Relaxed structures from a DFT study of these cases:
- methylsilane adsorbed on methylated amorphous SiO2 (a model of SiOCH), with 2.8 Si-CH3 and 1.4 OH per nm²
- the reaction O-H* + SiH3Me → O-SiH2Me* + H2 (SiH3Me = methylsilane) on methylated amorphous SiO2 (a model of SiOCH), with 2.8 Si-CH3 and 1.4 OH per nm²

They can include metastable forms and reference structures, such as a clean host or a free molecule. Learned potentials proposed many of the starting structures, and made any amorphous part.

A slab (C5H26O56Si30), relaxed in r2SCAN+rVV10 with the first 34 atoms held:
117
Lattice="12.0481 0 0 -0.1842 12.0409 0 0 0 30" pbc="T T F"
H 6.495 8.504 6
H 1.397 2.37 6.221
H 5.891 4.253 6.189
H 11.44 11.547 6.236
O 0.269 11.59 6.618
O 0.771 2.226 6.933
O 8.161 3.645 7.092
H 10.634 4.226 7.212
Si 6.606 3.958 7.436
Si 6.571 8.685 7.449
Si 0.771 0.764 7.654
O 7.192 10.182 7.744
H 2.94 4.14 7.884
Si 9.444 3.98 8.027
O 5.941 2.668 8.148
O 7.549 7.546 8.092
O 5.076 8.57 8.086
O 2.237 0.405 8.21
O 6.488 5.182 8.481
O 9.145 0.083 8.704
O 11.695 0.874 8.784
O 9.067 5.368 8.81
O 3.884 10.753 8.875
O 9.703 2.679 8.951
Si 7.654 6.183 8.968
Si 7.948 10.878 9
Si 3.326 0.06 9.346
Si 10.2 1.178 9.301
Si 4.285 9.267 9.312
O 8.806 9.659 9.647
O 2.968 8.441 9.835
O 6.863 11.426 10.101
O 5.329 9.28 10.562
O 2.308 11.819 10.685
Si 3.014 4.298 9.33
O 3.012 5.892 9.47
O 4.473 1.164 9.663
Si 5.367 2.515 9.67
O 4.381 3.744 9.991
O 1.799 3.596 10.146
O 7.309 6.464 10.517
Si 2.85 7.024 10.581
O 6.536 2.63 10.809
O 10.324 1.084 10.903
Si 9.202 9.483 11.213
O 1.407 6.792 11.289
O 11.725 3.254 11.543
O 10.678 10.036 11.482
O 4.135 7.033 11.583
Si 1.295 3.313 11.661
O 9.021 7.97 11.72
Si 7.091 11.467 11.715
Si 10.467 2.325 11.933
O 9.041 3.151 11.878
Si 4.971 8.401 11.919
Si 7.576 2.413 12.038
Si 7.677 7.092 11.953
Si 2.008 0.293 12.132
O 7.93 0.848 12.06
O 8.176 10.353 12.098
O 1.967 1.929 12.215
O 0.32 11.831 12.341
O 6.411 7.965 12.517
O 1.683 4.573 12.639
O 5.862 11.268 12.746
Si 1.155 6.123 12.751
Si 11.435 10.604 12.789
O 3.98 9.247 12.872
O 8.005 5.964 13.036
O 0.272 9.348 13.285
O 2.749 11.62 13.254
O 10.766 1.805 13.42
O 11.696 6.124 13.355
O 7.061 2.76 13.537
H 9.216 3.888 13.739
O 1.931 7.169 13.74
O 10.418 11.24 13.898
Si 3.354 10.279 13.957
Si 1.133 8.475 14.348
Si 5.961 11.251 14.413
Si 10.309 0.697 14.513
H 4.066 2.347 14.539
O 9.16 4.269 14.625
Si 8.501 5.766 14.578
H 2.599 3.321 14.693
H 7.042 9.118 14.726
H 8.27 10.376 14.72
O 8.76 1.004 14.822
O 6.211 0.736 14.926
Si 7.372 1.868 14.909
Si 11.304 6.471 14.939
O 2.26 9.502 14.877
O 9.713 6.796 14.963
O 4.525 10.723 14.952
C 7.266 10.133 15.056
C 3.398 2.833 15.252
H 6.221 5.482 15.42
O 0.062 7.846 15.383
C 7.1 6.049 15.729
H 6.836 7.108 15.721
H 1.902 0.561 15.77
H 3.962 3.608 15.775
H 11.443 4.151 15.754
O 11.101 0.896 15.905
H 12.034 0.668 15.959
H 0.895 5.055 16.049
C 11.852 5.115 16.054
H 7.244 10.152 16.149
Si 2.716 1.601 16.471
C 7.245 2.768 16.5
H 6.366 3.41 16.533
H 8.13 3.36 16.717
H 7.35 5.779 16.755
H 11.545 5.315 17.083
H 3.784 0.896 17.217
H 7.13 2.011 17.278
H 1.809 2.264 17.445

A slab (C5H26O56Si30), relaxed in r2SCAN+rVV10 with the first 34 atoms held:
117
Lattice="12.0481 0 0 -0.1842 12.0409 0 0 0 30" pbc="T T F"
H 6.495 8.504 6
H 1.397 2.37 6.221
H 5.891 4.253 6.189
H 11.44 11.547 6.236
O 0.269 11.59 6.618
O 0.771 2.226 6.933
O 8.161 3.645 7.092
H 10.634 4.226 7.212
Si 6.606 3.958 7.436
Si 6.571 8.685 7.449
Si 0.771 0.764 7.654
O 7.192 10.182 7.744
H 2.94 4.14 7.884
Si 9.444 3.98 8.027
O 5.941 2.668 8.148
O 7.549 7.546 8.092
O 5.076 8.57 8.086
O 2.237 0.405 8.21
O 6.488 5.182 8.481
O 9.145 0.083 8.704
O 11.695 0.874 8.784
O 9.067 5.368 8.81
O 3.884 10.753 8.875
O 9.703 2.679 8.951
Si 7.654 6.183 8.968
Si 7.948 10.878 9
Si 3.326 0.06 9.346
Si 10.2 1.178 9.301
Si 4.285 9.267 9.312
O 8.806 9.659 9.647
O 2.968 8.441 9.835
O 6.863 11.426 10.101
O 5.329 9.28 10.562
O 2.308 11.819 10.685
Si 3.015 4.303 9.329
O 3.017 5.896 9.473
O 4.474 1.164 9.664
Si 5.368 2.516 9.672
O 4.379 3.743 9.991
O 1.794 3.608 10.144
O 7.303 6.469 10.514
Si 2.85 7.026 10.586
O 6.534 2.639 10.816
O 10.331 1.086 10.903
Si 9.2 9.482 11.213
O 1.412 6.785 11.302
O 10.682 10.025 11.471
O 11.726 3.26 11.55
O 4.133 7.04 11.592
Si 1.297 3.319 11.658
O 9.016 7.969 11.721
Si 7.095 11.473 11.716
Si 10.471 2.324 11.934
O 9.049 3.155 11.877
Si 4.969 8.408 11.922
O 7.941 0.854 12.04
Si 7.582 2.416 12.04
Si 7.669 7.095 11.951
Si 2.005 0.297 12.127
O 8.178 10.357 12.098
O 1.964 1.931 12.201
O 0.316 11.832 12.327
O 6.409 7.974 12.519
O 1.69 4.566 12.649
Si 1.167 6.118 12.769
Si 11.448 10.592 12.772
O 5.87 11.292 12.756
O 3.982 9.264 12.871
O 7.986 5.962 13.03
O 0.301 9.344 13.254
O 2.733 11.631 13.264
O 10.774 1.793 13.418
O 11.71 6.113 13.379
O 7.092 2.752 13.549
H 9.219 3.91 13.713
O 1.942 7.171 13.751
O 10.433 11.216 13.887
H 4.142 3.101 13.97
Si 3.354 10.291 13.958
Si 1.141 8.481 14.343
Si 5.959 11.272 14.425
Si 10.311 0.67 14.495
O 9.195 4.296 14.599
Si 8.502 5.777 14.566
H 8.253 10.346 14.711
O 8.754 0.934 14.78
H 1.209 2.469 14.779
H 6.993 9.119 14.752
Si 7.402 1.851 14.915
Si 11.289 6.499 14.946
O 9.699 6.833 14.934
O 2.261 9.512 14.879
O 6.209 0.753 14.957
O 4.518 10.744 14.954
C 7.248 10.133 15.065
Si 3.472 3.361 15.265
H 3.084 4.794 15.326
H 2.291 1.21 15.424
H 6.237 5.451 15.446
O 0.055 7.874 15.373
C 1.983 2.255 15.519
C 7.11 6.038 15.734
H 6.824 7.092 15.723
H 11.375 4.209 15.844
H -0.005 0.915 15.901
O 11.083 0.876 15.899
C 11.787 5.178 16.123
H 0.829 5.11 16.156
H 7.244 10.165 16.158
H 4.439 3.116 16.364
H 1.566 2.416 16.516
C 7.421 2.745 16.514
H 6.638 3.494 16.592
H 8.386 3.212 16.694
H 7.383 5.782 16.759
H 11.445 5.424 17.131
H 7.242 1.997 17.29

A slab (C5H26O56Si30), relaxed in r2SCAN+rVV10 with the first 34 atoms held:
117
Lattice="12.0481 0 0 -0.1842 12.0409 0 0 0 30" pbc="T T F"
H 6.495 8.504 6
H 1.397 2.37 6.221
H 5.891 4.253 6.189
H 11.44 11.547 6.236
O 0.269 11.59 6.618
O 0.771 2.226 6.933
O 8.161 3.645 7.092
H 10.634 4.226 7.212
Si 6.606 3.958 7.436
Si 6.571 8.685 7.449
Si 0.771 0.764 7.654
O 7.192 10.182 7.744
H 2.94 4.14 7.884
Si 9.444 3.98 8.027
O 5.941 2.668 8.148
O 7.549 7.546 8.092
O 5.076 8.57 8.086
O 2.237 0.405 8.21
O 6.488 5.182 8.481
O 9.145 0.083 8.704
O 11.695 0.874 8.784
O 9.067 5.368 8.81
O 3.884 10.753 8.875
O 9.703 2.679 8.951
Si 7.654 6.183 8.968
Si 7.948 10.878 9
Si 3.326 0.06 9.346
Si 10.2 1.178 9.301
Si 4.285 9.267 9.312
O 8.806 9.659 9.647
O 2.968 8.441 9.835
O 6.863 11.426 10.101
O 5.329 9.28 10.562
O 2.308 11.819 10.685
Si 3.016 4.303 9.329
O 3.017 5.897 9.472
O 4.474 1.164 9.664
Si 5.368 2.516 9.673
O 4.379 3.743 9.991
O 1.794 3.609 10.144
O 7.302 6.469 10.514
Si 2.85 7.026 10.586
O 6.534 2.639 10.818
O 10.33 1.085 10.902
Si 9.201 9.482 11.212
O 1.412 6.785 11.301
O 11.725 3.26 11.548
O 10.683 10.022 11.469
O 4.133 7.039 11.592
Si 1.295 3.32 11.657
O 9.016 7.969 11.721
Si 7.094 11.473 11.716
Si 10.471 2.324 11.934
O 9.049 3.154 11.878
Si 4.969 8.408 11.922
O 7.941 0.853 12.041
Si 7.582 2.416 12.041
Si 7.669 7.095 11.951
Si 2.004 0.297 12.126
O 8.179 10.357 12.097
O 1.963 1.931 12.2
O 0.316 11.832 12.325
O 6.409 7.973 12.519
O 1.688 4.567 12.649
Si 1.165 6.119 12.768
Si 11.448 10.591 12.77
O 5.871 11.291 12.757
O 3.982 9.264 12.871
O 7.988 5.961 13.028
O 0.304 9.344 13.252
O 2.732 11.631 13.264
O 10.776 1.791 13.417
O 11.708 6.118 13.375
O 7.093 2.752 13.552
H 9.22 3.908 13.706
O 1.942 7.17 13.752
H 4.116 3.078 13.94
O 10.434 11.213 13.886
Si 3.353 10.292 13.958
Si 1.142 8.481 14.342
Si 5.959 11.27 14.426
Si 10.314 0.668 14.494
O 9.204 4.295 14.592
Si 8.504 5.773 14.564
H 8.252 10.344 14.706
O 8.757 0.932 14.778
H 1.196 2.47 14.79
H 6.993 9.117 14.753
Si 7.405 1.85 14.916
Si 11.288 6.501 14.943
O 9.698 6.831 14.935
O 2.261 9.512 14.88
O 6.213 0.751 14.959
O 4.517 10.744 14.954
C 7.249 10.131 15.064
Si 3.475 3.341 15.25
H 3.109 4.78 15.328
H 2.27 1.206 15.438
H 6.246 5.416 15.441
O 0.053 7.876 15.371
C 1.974 2.255 15.525
C 7.107 6.023 15.728
H 6.8 7.071 15.702
H 11.397 4.205 15.826
H -0.002 0.912 15.899
O 11.086 0.872 15.898
C 11.793 5.177 16.116
H 0.835 5.123 16.16
H 7.248 10.165 16.156
H 4.458 3.071 16.327
H 1.568 2.43 16.524
C 7.435 2.739 16.518
H 6.634 3.468 16.618
H 8.391 3.229 16.682
H 7.378 5.783 16.756
H 11.436 5.41 17.122
H 7.291 1.982 17.293

A slab (C5H26O56Si30), relaxed in r2SCAN+rVV10 with the first 34 atoms held:
117
Lattice="12.0481 0 0 -0.1842 12.0409 0 0 0 30" pbc="T T F"
H 6.495 8.504 6
H 1.397 2.37 6.221
H 5.891 4.253 6.189
H 11.44 11.547 6.236
O 0.269 11.59 6.618
O 0.771 2.226 6.933
O 8.161 3.645 7.092
H 10.634 4.226 7.212
Si 6.606 3.958 7.436
Si 6.571 8.685 7.449
Si 0.771 0.764 7.654
O 7.192 10.182 7.744
H 2.94 4.14 7.884
Si 9.444 3.98 8.027
O 5.941 2.668 8.148
O 7.549 7.546 8.092
O 5.076 8.57 8.086
O 2.237 0.405 8.21
O 6.488 5.182 8.481
O 9.145 0.083 8.704
O 11.695 0.874 8.784
O 9.067 5.368 8.81
O 3.884 10.753 8.875
O 9.703 2.679 8.951
Si 7.654 6.183 8.968
Si 7.948 10.878 9
Si 3.326 0.06 9.346
Si 10.2 1.178 9.301
Si 4.285 9.267 9.312
O 8.806 9.659 9.647
O 2.968 8.441 9.835
O 6.863 11.426 10.101
O 5.329 9.28 10.562
O 2.308 11.819 10.685
Si 3.016 4.304 9.33
O 3.021 5.898 9.467
O 4.473 1.163 9.662
Si 5.366 2.514 9.671
O 4.381 3.743 9.991
O 1.795 3.617 10.147
O 7.303 6.467 10.515
Si 2.85 7.024 10.583
O 6.533 2.625 10.813
O 10.328 1.091 10.903
Si 9.2 9.482 11.213
O 1.411 6.785 11.296
O 11.723 3.272 11.539
O 10.676 10.036 11.482
O 4.134 7.036 11.588
Si 1.295 3.325 11.661
O 9.018 7.968 11.719
Si 7.093 11.469 11.715
Si 10.467 2.339 11.925
O 9.038 3.158 11.871
Si 4.968 8.404 11.919
Si 7.578 2.41 12.039
Si 7.671 7.094 11.951
Si 2.004 0.3 12.127
O 7.941 0.846 12.058
O 8.172 10.349 12.098
O 1.962 1.933 12.191
O 0.315 11.837 12.336
O 6.408 7.97 12.518
O 1.689 4.572 12.653
O 5.865 11.277 12.747
Si 1.161 6.121 12.764
Si 11.432 10.61 12.787
O 3.974 9.258 12.863
O 7.991 5.962 13.032
O 0.274 9.358 13.283
O 2.734 11.632 13.266
O 10.765 1.822 13.413
O 11.702 6.121 13.369
O 7.074 2.746 13.544
H 9.215 3.9 13.744
O 1.932 7.179 13.745
O 10.412 11.251 13.89
Si 3.35 10.286 13.952
Si 1.13 8.484 14.349
H 3.92 2.42 14.393
Si 5.968 11.244 14.412
Si 10.323 0.711 14.506
O 9.158 4.286 14.628
Si 8.493 5.78 14.573
H 7.05 9.103 14.701
H 8.273 10.367 14.72
O 8.777 0.999 14.844
Si 7.385 1.859 14.916
Si 11.29 6.489 14.943
O 9.7 6.822 14.941
O 2.259 9.511 14.878
O 4.526 10.721 14.946
O 6.233 0.719 14.951
C 7.267 10.115 15.047
H 1.64 2.112 15.106
H 6.215 5.495 15.429
O 0.055 7.861 15.383
Si 3.012 2.491 15.561
C 7.096 6.063 15.731
H 6.832 7.122 15.722
H 0.058 1.026 15.818
H 11.403 4.181 15.789
O 11.154 0.914 15.878
H 2.943 3.905 16.015
H 0.84 5.091 16.133
C 11.798 5.15 16.094
H 7.239 10.119 16.139
C 7.25 2.779 16.496
H 6.362 3.412 16.522
H 3.633 0.343 16.62
H 8.126 3.388 16.699
H 7.352 5.796 16.757
C 3.551 1.378 16.956
H 11.446 5.365 17.105
H 4.532 1.678 17.327
H 7.151 2.034 17.29
H 2.845 1.423 17.787

A slab (C5H26O56Si30), relaxed in r2SCAN+rVV10 with the first 34 atoms held:
117
Lattice="12.0481 0 0 -0.1842 12.0409 0 0 0 30" pbc="T T F"
H 6.495 8.504 6
H 1.397 2.37 6.221
H 5.891 4.253 6.189
H 11.44 11.547 6.236
O 0.269 11.59 6.618
O 0.771 2.226 6.933
O 8.161 3.645 7.092
H 10.634 4.226 7.212
Si 6.606 3.958 7.436
Si 6.571 8.685 7.449
Si 0.771 0.764 7.654
O 7.192 10.182 7.744
H 2.94 4.14 7.884
Si 9.444 3.98 8.027
O 5.941 2.668 8.148
O 7.549 7.546 8.092
O 5.076 8.57 8.086
O 2.237 0.405 8.21
O 6.488 5.182 8.481
O 9.145 0.083 8.704
O 11.695 0.874 8.784
O 9.067 5.368 8.81
O 3.884 10.753 8.875
O 9.703 2.679 8.951
Si 7.654 6.183 8.968
Si 7.948 10.878 9
Si 3.326 0.06 9.346
Si 10.2 1.178 9.301
Si 4.285 9.267 9.312
O 8.806 9.659 9.647
O 2.968 8.441 9.835
O 6.863 11.426 10.101
O 5.329 9.28 10.562
O 2.308 11.819 10.685
Si 3.015 4.298 9.33
O 3.013 5.893 9.467
O 4.473 1.163 9.663
Si 5.367 2.515 9.67
O 4.381 3.744 9.991
O 1.799 3.598 10.146
O 7.309 6.464 10.517
Si 2.851 7.023 10.579
O 6.537 2.63 10.808
O 10.324 1.085 10.904
Si 9.202 9.484 11.213
O 1.408 6.79 11.286
O 11.724 3.256 11.541
O 10.678 10.038 11.482
O 4.136 7.032 11.582
Si 1.294 3.314 11.66
O 9.022 7.97 11.719
Si 7.09 11.467 11.715
Si 10.467 2.326 11.934
O 9.04 3.15 11.881
Si 4.971 8.4 11.919
Si 7.574 2.412 12.039
Si 7.679 7.092 11.953
Si 2.009 0.293 12.132
O 7.929 0.848 12.059
O 8.175 10.352 12.098
O 1.963 1.929 12.212
O 0.323 11.827 12.345
O 6.411 7.964 12.517
O 1.682 4.572 12.64
Si 1.156 6.123 12.749
O 5.862 11.268 12.746
Si 11.433 10.603 12.791
O 3.98 9.247 12.871
O 8.01 5.964 13.035
O 0.264 9.345 13.289
O 2.752 11.623 13.254
O 10.77 1.806 13.419
O 11.696 6.127 13.351
O 7.055 2.759 13.536
H 9.209 3.884 13.734
O 1.932 7.17 13.737
O 10.416 11.242 13.897
Si 3.354 10.279 13.956
Si 1.131 8.473 14.349
Si 5.961 11.25 14.413
Si 10.308 0.699 14.512
H 4.009 2.222 14.531
O 9.161 4.265 14.621
Si 8.504 5.763 14.577
H 2.57 3.241 14.67
H 7.043 9.117 14.727
H 8.27 10.376 14.716
O 8.758 1.007 14.815
O 6.21 0.734 14.929
Si 7.369 1.868 14.908
Si 11.308 6.466 14.939
O 2.257 9.503 14.875
O 9.717 6.789 14.968
O 4.525 10.72 14.952
C 7.267 10.133 15.055
C 3.358 2.743 15.235
H 6.228 5.458 15.416
O 0.065 7.84 15.386
H 3.946 3.514 15.737
H 11.467 4.136 15.719
C 7.095 6.046 15.72
H 6.812 7.1 15.686
H 1.835 0.504 15.804
O 11.093 0.897 15.907
H 12.026 0.668 15.964
H 0.908 5.052 16.034
C 11.864 5.1 16.038
H 7.248 10.153 16.148
Si 2.654 1.556 16.483
C 7.244 2.768 16.5
H 6.355 3.396 16.544
H 8.121 3.373 16.71
H 7.34 5.803 16.754
H 11.552 5.275 17.069
H 3.707 0.858 17.257
H 7.149 2.008 17.279
H 1.745 2.255 17.428

A slab (C5H26O56Si30), relaxed in r2SCAN+rVV10 with the first 34 atoms held:
117
Lattice="12.0481 0 0 -0.1842 12.0409 0 0 0 30" pbc="T T F"
H 6.495 8.504 6
H 1.397 2.37 6.221
H 5.891 4.253 6.189
H 11.44 11.547 6.236
O 0.269 11.59 6.618
O 0.771 2.226 6.933
O 8.161 3.645 7.092
H 10.634 4.226 7.212
Si 6.606 3.958 7.436
Si 6.571 8.685 7.449
Si 0.771 0.764 7.654
O 7.192 10.182 7.744
H 2.94 4.14 7.884
Si 9.444 3.98 8.027
O 5.941 2.668 8.148
O 7.549 7.546 8.092
O 5.076 8.57 8.086
O 2.237 0.405 8.21
O 6.488 5.182 8.481
O 9.145 0.083 8.704
O 11.695 0.874 8.784
O 9.067 5.368 8.81
O 3.884 10.753 8.875
O 9.703 2.679 8.951
Si 7.654 6.183 8.968
Si 7.948 10.878 9
Si 3.326 0.06 9.346
Si 10.2 1.178 9.301
Si 4.285 9.267 9.312
O 8.806 9.659 9.647
O 2.968 8.441 9.835
O 6.863 11.426 10.101
O 5.329 9.28 10.562
O 2.308 11.819 10.685
Si 3.014 4.297 9.332
O 3.01 5.892 9.468
O 4.473 1.164 9.663
Si 5.367 2.515 9.67
O 4.383 3.745 9.99
O 1.803 3.596 10.154
O 7.309 6.465 10.516
Si 2.85 7.023 10.58
O 6.538 2.628 10.808
O 10.325 1.086 10.904
Si 9.202 9.484 11.213
O 1.409 6.792 11.292
O 11.73 3.254 11.549
O 10.678 10.038 11.483
O 4.138 7.03 11.58
Si 1.301 3.315 11.671
O 9.022 7.97 11.719
Si 7.092 11.468 11.714
Si 10.468 2.328 11.933
O 9.042 3.153 11.876
Si 4.972 8.398 11.917
Si 7.577 2.413 12.037
Si 7.679 7.091 11.952
Si 2.01 0.294 12.132
O 7.932 0.847 12.06
O 8.174 10.351 12.097
O 1.972 1.928 12.219
O 0.319 11.835 12.343
O 6.413 7.965 12.516
O 1.688 4.574 12.647
O 5.861 11.269 12.742
Si 1.158 6.121 12.756
Si 11.434 10.609 12.79
O 3.985 9.242 12.875
O 8.005 5.962 13.033
O 2.747 11.61 13.25
O 0.273 9.356 13.287
O 10.761 1.809 13.421
O 11.698 6.126 13.358
O 7.062 2.757 13.536
H 9.218 3.888 13.745
O 1.93 7.173 13.743
O 10.414 11.245 13.896
Si 3.354 10.275 13.955
Si 1.131 8.478 14.349
Si 5.961 11.25 14.406
Si 10.305 0.701 14.514
O 9.157 4.273 14.629
Si 8.499 5.769 14.576
H 7.044 9.115 14.717
H 8.269 10.376 14.715
O 8.756 1.006 14.829
O 6.21 0.73 14.932
Si 7.367 1.867 14.908
Si 11.3 6.478 14.939
O 2.26 9.503 14.881
O 9.708 6.803 14.957
C 7.265 10.13 15.05
O 4.524 10.722 14.951
H 3.444 2.296 15.144
H 6.22 5.48 15.424
O 0.056 7.854 15.382
H 1.862 0.59 15.739
C 7.096 6.054 15.726
H 6.826 7.112 15.708
H 11.421 4.165 15.778
H -0.002 0.731 15.93
O 11.098 0.897 15.905
H 0.882 5.057 16.049
C 11.84 5.129 16.064
H 7.242 10.147 16.142
Si 2.735 1.674 16.289
C 7.226 2.774 16.495
H 6.321 3.382 16.529
H 8.088 3.4 16.701
H 7.348 5.796 16.755
H 1.827 2.683 16.894
H 4.533 0.21 17.111
H 11.543 5.344 17.093
H 7.147 2.017 17.279
C 3.896 0.969 17.563
H 4.532 1.753 17.978
H 3.339 0.515 18.383

A slab (C4H20O56Si29), relaxed in r2SCAN+rVV10 with the first 34 atoms held:
109
Lattice="12.0481 0 0 -0.1842 12.0409 0 0 0 30" pbc="T T F"
H 6.495 8.504 6
H 1.397 2.37 6.221
H 5.891 4.253 6.189
H 11.44 11.547 6.236
O 0.269 11.59 6.618
O 0.771 2.226 6.933
O 8.161 3.645 7.092
H 10.634 4.226 7.212
Si 6.606 3.958 7.436
Si 6.571 8.685 7.449
Si 0.771 0.764 7.654
O 7.192 10.182 7.744
H 2.94 4.14 7.884
Si 9.444 3.98 8.027
O 5.941 2.668 8.148
O 7.549 7.546 8.092
O 5.076 8.57 8.086
O 2.237 0.405 8.21
O 6.488 5.182 8.481
O 9.145 0.083 8.704
O 11.695 0.874 8.784
O 9.067 5.368 8.81
O 3.884 10.753 8.875
O 9.703 2.679 8.951
Si 7.654 6.183 8.968
Si 7.948 10.878 9
Si 3.326 0.06 9.346
Si 10.2 1.178 9.301
Si 4.285 9.267 9.312
O 8.806 9.659 9.647
O 2.968 8.441 9.835
O 6.863 11.426 10.101
O 5.329 9.28 10.562
O 2.308 11.819 10.685
Si 3.014 4.297 9.331
O 3.01 5.892 9.47
O 4.473 1.163 9.663
Si 5.367 2.515 9.67
O 4.383 3.744 9.99
O 1.8 3.596 10.151
O 7.307 6.466 10.516
Si 2.849 7.023 10.581
O 6.539 2.629 10.807
O 10.325 1.085 10.903
Si 9.202 9.482 11.212
O 1.409 6.793 11.294
O 10.68 10.03 11.474
O 11.729 3.255 11.55
O 4.136 7.032 11.583
Si 1.3 3.315 11.668
O 9.019 7.97 11.721
Si 7.091 11.467 11.715
Si 10.47 2.325 11.934
O 9.044 3.151 11.878
Si 4.968 8.402 11.918
Si 7.578 2.413 12.037
Si 7.674 7.093 11.953
Si 2.008 0.295 12.132
O 7.931 0.847 12.062
O 8.18 10.356 12.098
O 1.969 1.928 12.216
O 0.319 11.831 12.335
O 6.409 7.967 12.517
O 1.692 4.574 12.643
O 5.863 11.264 12.743
Si 1.162 6.12 12.757
Si 11.44 10.599 12.778
O 3.972 9.248 12.867
O 8 5.964 13.035
O 0.28 9.346 13.274
O 2.737 11.62 13.264
O 10.768 1.798 13.419
O 11.703 6.124 13.362
O 7.066 2.763 13.536
H 9.208 3.892 13.739
O 1.937 7.17 13.744
O 10.42 11.228 13.893
Si 3.354 10.281 13.957
Si 1.136 8.476 14.344
Si 5.964 11.249 14.41
Si 10.31 0.686 14.504
O 9.165 4.279 14.624
Si 8.501 5.773 14.576
H 7.057 9.118 14.713
H 8.276 10.383 14.721
O 8.769 1.016 14.826
O 6.219 0.732 14.925
Si 7.372 1.87 14.907
Si 11.301 6.481 14.94
O 2.258 9.506 14.88
O 4.53 10.713 14.949
O 9.71 6.809 14.954
C 7.272 10.133 15.052
H 6.228 5.474 15.434
O 0.059 7.858 15.38
C 7.1 6.057 15.729
H 6.823 7.113 15.701
H 11.427 4.171 15.782
O 11.128 0.862 15.888
H 11.918 0.338 16.027
H 0.877 5.072 16.083
C 11.834 5.137 16.075
H 7.245 10.144 16.144
C 7.233 2.773 16.495
H 6.321 3.368 16.539
H 8.089 3.41 16.697
H 7.356 5.811 16.76
H 11.514 5.352 17.097
H 7.169 2.015 17.28

A slab (C4H20O56Si29), relaxed in r2SCAN+rVV10 with the first 34 atoms held:
109
Lattice="12.0481 0 0 -0.1842 12.0409 0 0 0 30" pbc="T T F"
H 6.495 8.504 6
H 1.397 2.37 6.221
H 5.891 4.253 6.189
H 11.44 11.547 6.236
O 0.269 11.59 6.618
O 0.771 2.226 6.933
O 8.161 3.645 7.092
H 10.634 4.226 7.212
Si 6.606 3.958 7.436
Si 6.571 8.685 7.449
Si 0.771 0.764 7.654
O 7.192 10.182 7.744
H 2.94 4.14 7.884
Si 9.444 3.98 8.027
O 5.941 2.668 8.148
O 7.549 7.546 8.092
O 5.076 8.57 8.086
O 2.237 0.405 8.21
O 6.488 5.182 8.481
O 9.145 0.083 8.704
O 11.695 0.874 8.784
O 9.067 5.368 8.81
O 3.884 10.753 8.875
O 9.703 2.679 8.951
Si 7.654 6.183 8.968
Si 7.948 10.878 9
Si 3.326 0.06 9.346
Si 10.2 1.178 9.301
Si 4.285 9.267 9.312
O 8.806 9.659 9.647
O 2.968 8.441 9.835
O 6.863 11.426 10.101
O 5.329 9.28 10.562
O 2.308 11.819 10.685
Si 3.015 4.298 9.331
O 3.013 5.892 9.468
O 4.473 1.163 9.661
Si 5.366 2.514 9.669
O 4.383 3.744 9.991
O 1.802 3.598 10.151
O 7.307 6.462 10.516
Si 2.851 7.023 10.579
O 6.536 2.623 10.807
O 10.323 1.087 10.904
Si 9.204 9.48 11.212
O 1.408 6.793 11.287
O 11.726 3.26 11.543
O 10.682 10.026 11.478
O 4.136 7.032 11.582
Si 1.298 3.315 11.667
O 9.019 7.967 11.719
Si 7.093 11.465 11.714
Si 10.465 2.334 11.927
O 9.038 3.156 11.868
Si 4.968 8.401 11.919
Si 7.577 2.412 12.035
Si 7.675 7.091 11.952
Si 2.005 0.292 12.134
O 7.931 0.846 12.071
O 8.178 10.352 12.095
O 1.965 1.927 12.214
O 0.315 11.83 12.335
O 6.409 7.963 12.517
O 1.683 4.575 12.644
Si 1.156 6.124 12.75
O 5.862 11.26 12.74
Si 11.433 10.604 12.785
O 3.976 9.246 12.869
O 8.004 5.962 13.035
O 11.693 6.131 13.348
O 0.266 9.352 13.297
O 2.738 11.614 13.259
O 10.753 1.82 13.418
O 7.069 2.764 13.535
O 1.927 7.171 13.741
H 9.202 3.881 13.756
O 10.391 11.24 13.873
Si 3.353 10.278 13.959
Si 1.132 8.478 14.353
Si 5.964 11.241 14.406
Si 10.315 0.69 14.494
O 9.159 4.275 14.638
Si 8.497 5.773 14.577
H 7.071 9.116 14.696
H 8.28 10.39 14.727
O 6.227 0.724 14.919
O 8.781 1.039 14.859
Si 7.367 1.871 14.906
Si 11.301 6.479 14.929
O 2.264 9.496 14.882
O 4.532 10.71 14.949
O 9.71 6.802 14.96
C 7.275 10.129 15.046
H 6.221 5.479 15.43
O 0.062 7.844 15.388
H 11.491 4.147 15.642
C 7.094 6.063 15.725
H 6.818 7.119 15.692
O 11.253 0.753 15.811
C 11.837 5.104 16.031
H 0.879 5.086 16.097
H 7.239 10.129 16.139
H 11.154 1.504 16.398
C 7.189 2.781 16.489
H 6.261 3.353 16.512
H 8.021 3.446 16.701
H 7.345 5.821 16.758
H 11.445 5.236 17.041
H 7.126 2.028 17.278
